Relaxed structures from a DFT study of Ta at the coincidence interface of Cu(111) with Ta-terminated WC-type TaN(0001)

They can include metastable forms and reference structures, such as a clean host or a free molecule. Learned potentials proposed many of the starting structures, and made any amorphous part.

A slab (Cu84N27Ta37, net moment 1.4 μB), relaxed in r2SCAN with the first 30 atoms held:
148
Lattice="7.5849 4.3791 0 -7.5849 4.3791 0 0 0 36.35" pbc="T T F"
N 2.486 1.462 13.709
N -0.051 2.927 13.709
N 5.006 2.927 13.709
N -2.579 4.377 13.709
N 2.478 4.377 13.709
N 7.534 4.377 13.709
N -0.042 5.842 13.709
N 5.014 5.842 13.709
N 2.478 7.306 13.709
Ta -0.865 1.463 15.178
Ta -3.431 2.9 15.178
Ta 1.625 2.899 15.178
Ta -5.961 4.404 15.178
Ta -0.904 4.404 15.178
Ta 4.153 4.404 15.178
Ta -3.393 5.842 15.178
Ta 1.663 5.842 15.178
Ta -0.903 7.279 15.178
Cu -1.906 1.466 17.493
Cu 0.795 1.462 17.453
Cu -5.442 3.501 17.493
Cu -0.385 3.501 17.493
Cu 4.671 3.501 17.493
Cu -2.908 3.8 17.493
Cu 2.148 3.8 17.493
Cu -4.435 5.845 17.493
Cu -1.733 5.841 17.453
Cu 0.622 5.845 17.493
Cu 3.323 5.841 17.453
Cu -0.38 8.179 17.493
Ta 0.799 1.462 4.466
Ta -0.927 1.462 6.514
Ta -3.418 2.922 6.497
Ta 1.657 2.954 6.514
Ta -5.928 4.349 6.514
Ta -0.899 4.396 6.472
Ta 4.166 4.381 6.497
Ta -3.402 5.841 6.472
Ta 1.637 5.842 6.497
Ta -0.899 7.287 6.472
N 2.489 1.462 7.962
N -0.052 2.929 7.962
N 5.01 2.92 7.957
N -2.575 4.383 7.957
N 2.493 4.403 7.978
N 7.533 4.375 7.962
N -0.05 5.841 7.957
N 4.985 5.841 7.978
N 2.493 7.28 7.978
Ta -0.891 1.462 9.389
Ta -3.418 2.924 9.39
Ta 1.638 2.922 9.39
Ta -5.947 4.381 9.39
Ta -0.89 4.381 9.382
Ta 4.167 4.38 9.39
Ta -3.419 5.841 9.382
Ta 1.636 5.841 9.39
Ta -0.89 7.302 9.382
N 2.482 1.462 10.835
N -0.048 2.923 10.835
N 5.01 2.92 10.835
N -2.575 4.383 10.835
N 2.481 4.382 10.837
N 7.537 4.381 10.835
N -0.049 5.841 10.835
N 5.009 5.841 10.837
N 2.481 7.301 10.837
Ta -0.891 1.462 12.284
Ta -3.418 2.922 12.284
Ta 1.638 2.922 12.284
Ta -5.947 4.381 12.284
Ta -0.89 4.382 12.283
Ta 4.167 4.381 12.284
Ta -3.419 5.841 12.283
Ta 1.637 5.841 12.284
Ta -0.89 7.301 12.283
Cu -0.482 0.771 19.571
Cu -4.22 2.917 19.571
Cu -1.731 2.923 19.564
Cu 0.837 2.917 19.571
Cu 3.325 2.923 19.564
Cu -5.548 5.081 19.572
Cu -3.01 5.15 19.571
Cu -0.492 5.081 19.572
Cu 2.047 5.15 19.571
Cu 4.565 5.081 19.572
Cu -1.692 7.296 19.571
Cu 0.797 7.302 19.564
Cu -2.991 2.187 21.637
Cu -0.463 2.2 21.637
Cu 2.066 2.187 21.637
Cu -6.796 4.381 21.638
Cu -4.26 4.384 21.633
Cu -1.74 4.381 21.638
Cu 0.797 4.384 21.633
Cu 3.317 4.381 21.638
Cu 5.853 4.384 21.633
Cu -2.992 6.579 21.637
Cu -0.462 6.566 21.637
Cu 2.065 6.579 21.637
Cu -1.729 1.463 23.702
Cu 0.798 1.463 23.701
Cu -5.523 3.655 23.703
Cu -2.996 3.652 23.703
Cu -0.466 3.655 23.703
Cu 2.061 3.652 23.703
Cu 4.59 3.655 23.703
Cu -4.257 5.842 23.702
Cu -1.731 5.843 23.701
Cu 0.799 5.842 23.702
Cu 3.326 5.843 23.701
Cu -0.468 8.032 23.703
Cu -0.464 0.735 25.767
Cu -4.257 2.924 25.768
Cu -1.729 2.924 25.767
Cu 0.799 2.924 25.768
Cu 3.328 2.924 25.767
Cu -5.521 5.114 25.767
Cu -2.993 5.114 25.767
Cu -0.465 5.114 25.767
Cu 2.064 5.114 25.767
Cu 4.592 5.114 25.767
Cu -1.729 7.303 25.768
Cu 0.799 7.303 25.767
Cu -2.99 2.196 27.827
Cu -0.461 2.196 27.827
Cu 2.067 2.196 27.827
Cu -6.782 4.386 27.826
Cu -4.254 4.386 27.826
Cu -1.725 4.386 27.826
Cu 0.803 4.386 27.826
Cu 3.331 4.386 27.826
Cu 5.859 4.386 27.826
Cu -2.989 6.575 27.827
Cu -0.461 6.576 27.827
Cu 2.067 6.575 27.827
Cu -1.726 1.466 29.868
Cu 0.802 1.466 29.869
Cu -5.518 3.656 29.868
Cu -2.991 3.656 29.868
Cu -0.462 3.656 29.868
Cu 2.066 3.656 29.868
Cu 4.595 3.656 29.868
Cu -4.254 5.845 29.868
Cu -1.726 5.845 29.869
Cu 0.802 5.845 29.868
Cu 3.331 5.845 29.869
Cu -0.462 8.035 29.868

A slab (Cu83N27Ta37), relaxed in r2SCAN with the first 30 atoms held:
147
Lattice="7.5849 4.3791 0 -7.5849 4.3791 0 0 0 36.35" pbc="T T F"
N 2.486 1.462 13.709
N -0.051 2.927 13.709
N 5.006 2.927 13.709
N -2.579 4.377 13.709
N 2.478 4.377 13.709
N 7.534 4.377 13.709
N -0.042 5.842 13.709
N 5.014 5.842 13.709
N 2.478 7.306 13.709
Ta -0.865 1.463 15.178
Ta -3.431 2.9 15.178
Ta 1.625 2.899 15.178
Ta -5.961 4.404 15.178
Ta -0.904 4.404 15.178
Ta 4.153 4.404 15.178
Ta -3.393 5.842 15.178
Ta 1.663 5.842 15.178
Ta -0.903 7.279 15.178
Cu -1.906 1.466 17.493
Cu 0.795 1.462 17.453
Cu -5.442 3.501 17.493
Cu -0.385 3.501 17.493
Cu 4.671 3.501 17.493
Cu -2.908 3.8 17.493
Cu 2.148 3.8 17.493
Cu -4.435 5.845 17.493
Cu -1.733 5.841 17.453
Cu 0.622 5.845 17.493
Cu 3.323 5.841 17.453
Cu -0.38 8.179 17.493
Ta -0.89 1.462 6.5
Ta -3.419 2.922 6.5
Ta 1.638 2.922 6.5
Ta -5.947 4.382 6.5
Ta -0.89 4.382 6.5
Ta 4.166 4.382 6.5
Ta -3.419 5.841 6.5
Ta 1.638 5.841 6.5
Ta -0.89 7.301 6.5
N 2.481 1.462 7.971
N -0.048 2.922 7.971
N 5.009 2.922 7.971
N -2.576 4.382 7.971
N 2.481 4.382 7.971
N 7.537 4.382 7.971
N -0.048 5.841 7.971
N 5.009 5.842 7.971
N 2.48 7.301 7.971
Ta -0.891 1.462 9.386
Ta -3.419 2.922 9.386
Ta 1.638 2.922 9.386
Ta -5.947 4.382 9.386
Ta -0.89 4.382 9.386
Ta 4.166 4.382 9.386
Ta -3.419 5.841 9.386
Ta 1.638 5.841 9.386
Ta -0.89 7.301 9.386
N 2.481 1.462 10.837
N -0.048 2.922 10.837
N 5.009 2.922 10.837
N -2.576 4.382 10.837
N 2.48 4.381 10.837
N 7.537 4.381 10.837
N -0.047 5.841 10.837
N 5.009 5.841 10.837
N 2.48 7.301 10.837
Ta -0.891 1.462 12.284
Ta -3.418 2.922 12.284
Ta 1.638 2.922 12.284
Ta -5.947 4.381 12.284
Ta -0.89 4.381 12.284
Ta 4.167 4.381 12.284
Ta -3.419 5.841 12.284
Ta 1.637 5.841 12.284
Ta -0.89 7.301 12.284
Cu -0.48 0.771 19.571
Cu -4.22 2.917 19.572
Cu -1.733 2.924 19.562
Cu 0.838 2.917 19.57
Cu 3.326 2.921 19.562
Cu -5.549 5.083 19.573
Cu -0.494 5.082 19.572
Cu 4.565 5.083 19.572
Cu -3.009 5.15 19.571
Cu 2.047 5.152 19.571
Cu -1.693 7.296 19.571
Cu 0.799 7.304 19.562
Cu -2.991 2.188 21.638
Cu -0.468 2.204 21.631
Cu 2.066 2.188 21.637
Cu -6.795 4.383 21.64
Cu -4.259 4.385 21.629
Cu -1.739 4.383 21.639
Cu 0.797 4.384 21.632
Cu 3.317 4.377 21.632
Cu 5.853 4.385 21.632
Cu -2.991 6.58 21.638
Cu -0.456 6.57 21.632
Cu 2.066 6.581 21.639
Cu -1.73 1.468 23.704
Cu 0.793 1.473 23.691
Cu -5.519 3.658 23.702
Cu -2.994 3.656 23.7
Cu -0.468 3.661 23.704
Cu 2.063 3.652 23.704
Cu 4.594 3.652 23.704
Cu -4.255 5.844 23.699
Cu 0.807 5.848 23.704
Cu 3.33 5.835 23.691
Cu -1.718 5.851 23.69
Cu -0.461 8.038 23.705
Cu -0.47 0.744 25.765
Cu -4.255 2.913 25.761
Cu -1.733 2.93 25.774
Cu 0.791 2.931 25.764
Cu 3.329 2.921 25.774
Cu -5.531 5.124 25.761
Cu -2.979 5.124 25.759
Cu -0.456 5.123 25.765
Cu 2.068 5.107 25.765
Cu 4.591 5.106 25.764
Cu -1.718 7.31 25.765
Cu 0.806 7.309 25.777
Cu -2.958 2.158 27.845
Cu -0.457 2.196 27.835
Cu 2.048 2.246 27.845
Cu -6.832 4.382 27.847
Cu -1.677 4.381 27.846
Cu 0.802 4.39 27.823
Cu 3.331 4.393 27.835
Cu 5.86 4.388 27.823
Cu 2.037 6.538 27.847
Cu -2.971 6.624 27.846
Cu -0.465 6.576 27.837
Ta -4.255 4.388 27.975
Cu -1.696 1.457 29.89
Cu 0.818 1.462 29.884
Cu -0.434 3.64 29.891
Cu 2.071 3.69 29.89
Cu 4.593 3.691 29.891
Cu -1.737 5.841 29.886
Cu 0.774 5.835 29.893
Cu 3.333 5.864 29.884
Cu -0.487 8.019 29.893
Cu -5.552 3.639 30.043
Cu -2.955 3.638 30.041
Cu -4.254 5.889 30.042

A slab (Cu83N27Ta37, net moment 1.4 μB), relaxed in r2SCAN with the first 30 atoms held:
147
Lattice="7.5849 4.3791 0 -7.5849 4.3791 0 0 0 36.35" pbc="T T F"
N 2.486 1.462 13.709
N -0.051 2.927 13.709
N 5.006 2.927 13.709
N -2.579 4.377 13.709
N 2.478 4.377 13.709
N 7.534 4.377 13.709
N -0.042 5.842 13.709
N 5.014 5.842 13.709
N 2.478 7.306 13.709
Ta -0.865 1.463 15.178
Ta -3.431 2.9 15.178
Ta 1.625 2.899 15.178
Ta -5.961 4.404 15.178
Ta -0.904 4.404 15.178
Ta 4.153 4.404 15.178
Ta -3.393 5.842 15.178
Ta 1.663 5.842 15.178
Ta -0.903 7.279 15.178
Cu -1.906 1.466 17.493
Cu 0.795 1.462 17.453
Cu -5.442 3.501 17.493
Cu -0.385 3.501 17.493
Cu 4.671 3.501 17.493
Cu -2.908 3.8 17.493
Cu 2.148 3.8 17.493
Cu -4.435 5.845 17.493
Cu -1.733 5.841 17.453
Cu 0.622 5.845 17.493
Cu 3.323 5.841 17.453
Cu -0.38 8.179 17.493
Ta 3.322 2.924 4.467
Ta -0.89 1.462 6.497
Ta -3.42 2.922 6.497
Ta 1.6 2.922 6.515
Ta -5.956 4.368 6.472
Ta -0.89 4.383 6.497
Ta 4.185 4.415 6.515
Ta -3.4 5.81 6.514
Ta 1.629 5.856 6.472
Ta -0.874 7.302 6.472
N -2.564 1.484 7.978
N 2.476 1.456 7.962
N -0.072 2.922 7.978
N 5.017 2.923 7.962
N -2.564 4.361 7.978
N 2.476 4.389 7.962
N 7.538 4.38 7.958
N -0.047 5.844 7.958
N 2.478 7.301 7.958
Ta -0.889 1.46 9.39
Ta -3.421 2.922 9.39
Ta 1.638 2.922 9.39
Ta -5.947 4.382 9.382
Ta -0.889 4.384 9.39
Ta 4.166 4.382 9.39
Ta -3.419 5.841 9.39
Ta 1.638 5.841 9.382
Ta -0.891 7.301 9.382
N 2.48 1.462 10.835
N -0.048 2.922 10.837
N 5.009 2.922 10.835
N -2.576 4.381 10.837
N 2.48 4.382 10.835
N 7.538 4.38 10.836
N -0.046 5.843 10.835
N 5.009 5.842 10.837
N 2.479 7.301 10.835
Ta -0.891 1.462 12.284
Ta -3.419 2.922 12.284
Ta 1.638 2.922 12.284
Ta -5.947 4.381 12.283
Ta -0.89 4.382 12.284
Ta 4.166 4.381 12.284
Ta -3.419 5.841 12.284
Ta 1.637 5.842 12.283
Ta -0.89 7.301 12.283
Cu -0.483 0.77 19.57
Cu -4.221 2.917 19.57
Cu -1.733 2.923 19.563
Cu 0.836 2.916 19.571
Cu 3.324 2.923 19.564
Cu -5.549 5.081 19.572
Cu -3.01 5.15 19.57
Cu -0.492 5.081 19.572
Cu 2.045 5.15 19.571
Cu 4.563 5.081 19.573
Cu -1.693 7.295 19.57
Cu 0.796 7.303 19.563
Cu -2.993 2.187 21.636
Cu -0.465 2.2 21.637
Cu 2.065 2.187 21.64
Cu -6.798 4.382 21.637
Cu -4.261 4.385 21.633
Cu -1.74 4.379 21.637
Cu 0.796 4.383 21.635
Cu 3.315 4.38 21.64
Cu 5.852 4.382 21.632
Cu -2.993 6.579 21.637
Cu -0.462 6.565 21.637
Cu 2.064 6.58 21.637
Cu -1.734 1.461 23.698
Cu 0.795 1.465 23.702
Cu -5.524 3.658 23.699
Cu -2.997 3.651 23.7
Cu -0.467 3.653 23.704
Cu 2.059 3.652 23.709
Cu 4.587 3.653 23.704
Cu -4.258 5.843 23.704
Cu -1.729 5.841 23.696
Cu 0.8 5.842 23.703
Cu 3.323 5.842 23.702
Cu -0.47 8.032 23.7
Cu -0.469 0.736 25.762
Cu -4.261 2.927 25.762
Cu -1.73 2.92 25.762
Cu 0.801 2.926 25.777
Cu 3.325 2.926 25.776
Cu -5.522 5.123 25.766
Cu -2.99 5.115 25.762
Cu -0.459 5.11 25.766
Cu 2.063 5.112 25.777
Cu 4.585 5.111 25.767
Cu -1.729 7.3 25.762
Cu 0.802 7.306 25.762
Cu -2.993 2.193 27.813
Cu -0.455 2.2 27.823
Cu -6.782 4.387 27.812
Cu -4.259 4.388 27.812
Cu -1.725 4.386 27.812
Cu 5.854 4.387 27.812
Cu -3 6.579 27.823
Cu -0.464 6.572 27.812
Cu 2.064 6.565 27.823
Cu 2.065 2.219 27.862
Cu 0.821 4.374 27.861
Cu 3.309 4.373 27.86
Cu 0.786 1.445 29.834
Cu -0.49 3.654 29.833
Cu 4.616 3.653 29.833
Cu -4.244 5.825 29.835
Cu 0.788 5.867 29.834
Cu 3.338 5.866 29.834
Cu -1.732 1.464 29.861
Cu -5.521 3.658 29.861
Cu -2.994 3.655 29.867
Cu -1.727 5.843 29.862
Cu -0.465 8.034 29.867

A slab (Cu83N27Ta37), relaxed in r2SCAN with the first 30 atoms held:
147
Lattice="7.5849 4.3791 0 -7.5849 4.3791 0 0 0 36.35" pbc="T T F"
N 2.486 1.462 13.709
N -0.051 2.927 13.709
N 5.006 2.927 13.709
N -2.579 4.377 13.709
N 2.478 4.377 13.709
N 7.534 4.377 13.709
N -0.042 5.842 13.709
N 5.014 5.842 13.709
N 2.478 7.306 13.709
Ta -0.865 1.463 15.178
Ta -3.431 2.9 15.178
Ta 1.625 2.899 15.178
Ta -5.961 4.404 15.178
Ta -0.904 4.404 15.178
Ta 4.153 4.404 15.178
Ta -3.393 5.842 15.178
Ta 1.663 5.842 15.178
Ta -0.903 7.279 15.178
Cu -1.906 1.466 17.493
Cu 0.795 1.462 17.453
Cu -5.442 3.501 17.493
Cu -0.385 3.501 17.493
Cu 4.671 3.501 17.493
Cu -2.908 3.8 17.493
Cu 2.148 3.8 17.493
Cu -4.435 5.845 17.493
Cu -1.733 5.841 17.453
Cu 0.622 5.845 17.493
Cu 3.323 5.841 17.453
Cu -0.38 8.179 17.493
Ta -0.89 1.462 6.5
Ta -3.419 2.922 6.5
Ta 1.638 2.922 6.5
Ta -5.947 4.382 6.5
Ta -0.89 4.382 6.5
Ta 4.166 4.382 6.5
Ta -3.419 5.841 6.5
Ta 1.638 5.841 6.5
Ta -0.89 7.301 6.5
N 2.481 1.462 7.971
N -0.048 2.922 7.971
N 5.009 2.922 7.971
N -2.576 4.382 7.971
N 2.481 4.382 7.971
N 7.537 4.382 7.971
N -0.048 5.841 7.971
N 5.009 5.842 7.971
N 2.48 7.301 7.971
Ta -0.89 1.462 9.386
Ta -3.419 2.922 9.386
Ta 1.638 2.922 9.386
Ta -5.947 4.382 9.386
Ta -0.89 4.382 9.386
Ta 4.166 4.381 9.386
Ta -3.419 5.841 9.386
Ta 1.638 5.841 9.386
Ta -0.89 7.301 9.386
N 2.481 1.462 10.837
N -0.048 2.922 10.837
N 5.009 2.922 10.837
N -2.576 4.381 10.837
N 2.48 4.381 10.837
N 7.537 4.381 10.837
N -0.047 5.841 10.837
N 5.009 5.841 10.837
N 2.481 7.301 10.837
Ta -0.891 1.462 12.284
Ta -3.418 2.922 12.284
Ta 1.638 2.922 12.284
Ta -5.947 4.381 12.284
Ta -0.89 4.381 12.284
Ta 4.166 4.381 12.284
Ta -3.419 5.841 12.284
Ta 1.638 5.841 12.284
Ta -0.89 7.301 12.284
Cu -0.484 0.77 19.571
Cu -4.221 2.917 19.572
Cu -1.732 2.921 19.565
Cu 0.837 2.917 19.569
Cu 3.323 2.923 19.561
Cu -5.549 5.082 19.57
Cu -3.009 5.15 19.572
Cu -0.492 5.08 19.571
Cu 2.046 5.148 19.569
Cu 4.563 5.08 19.57
Cu -1.692 7.294 19.572
Cu 0.798 7.303 19.565
Cu -2.991 2.185 21.637
Cu -0.46 2.201 21.636
Cu 2.067 2.188 21.637
Cu -6.795 4.383 21.637
Cu -4.26 4.384 21.632
Cu -1.737 4.38 21.638
Cu 0.799 4.383 21.633
Cu 3.317 4.38 21.637
Cu 5.852 4.383 21.633
Cu -2.994 6.581 21.635
Cu -0.461 6.565 21.637
Cu 2.066 6.576 21.636
Cu -1.72 1.467 23.697
Cu 0.803 1.462 23.701
Cu -5.52 3.649 23.698
Cu -2.994 3.653 23.7
Cu -0.464 3.658 23.703
Cu 2.063 3.653 23.701
Cu 4.593 3.657 23.704
Cu -4.256 5.841 23.702
Cu -1.733 5.847 23.695
Cu 0.8 5.842 23.702
Cu 3.331 5.842 23.701
Cu -0.465 8.032 23.7
Cu -0.457 0.737 25.77
Cu -4.253 2.918 25.77
Cu -1.722 2.927 25.769
Cu 0.8 2.923 25.757
Cu 3.333 2.923 25.758
Cu -5.518 5.102 25.765
Cu -2.994 5.115 25.77
Cu -0.472 5.121 25.764
Cu 2.067 5.117 25.758
Cu 4.604 5.12 25.763
Cu -1.731 7.308 25.77
Cu 0.801 7.299 25.77
Cu -2.975 2.2 27.834
Cu -0.451 2.2 27.836
Cu 2.068 2.19 27.817
Cu -6.777 4.371 27.834
Cu -4.255 4.372 27.831
Cu -1.735 4.394 27.834
Cu 0.799 4.388 27.817
Cu 3.338 4.388 27.818
Cu 5.872 4.395 27.832
Cu -2.997 6.579 27.836
Cu -0.473 6.579 27.833
Cu 2.069 6.564 27.836
Cu 0.783 1.423 29.91
Cu -1.721 1.466 29.903
Cu -5.516 3.651 29.901
Cu -2.988 3.653 29.895
Cu -0.506 3.657 29.908
Cu 4.644 3.656 29.907
Cu -4.231 5.801 29.906
Cu -1.727 5.845 29.903
Cu 0.778 5.883 29.906
Cu 3.358 5.883 29.909
Cu -0.461 8.034 29.894
Ta 2.068 3.653 29.965
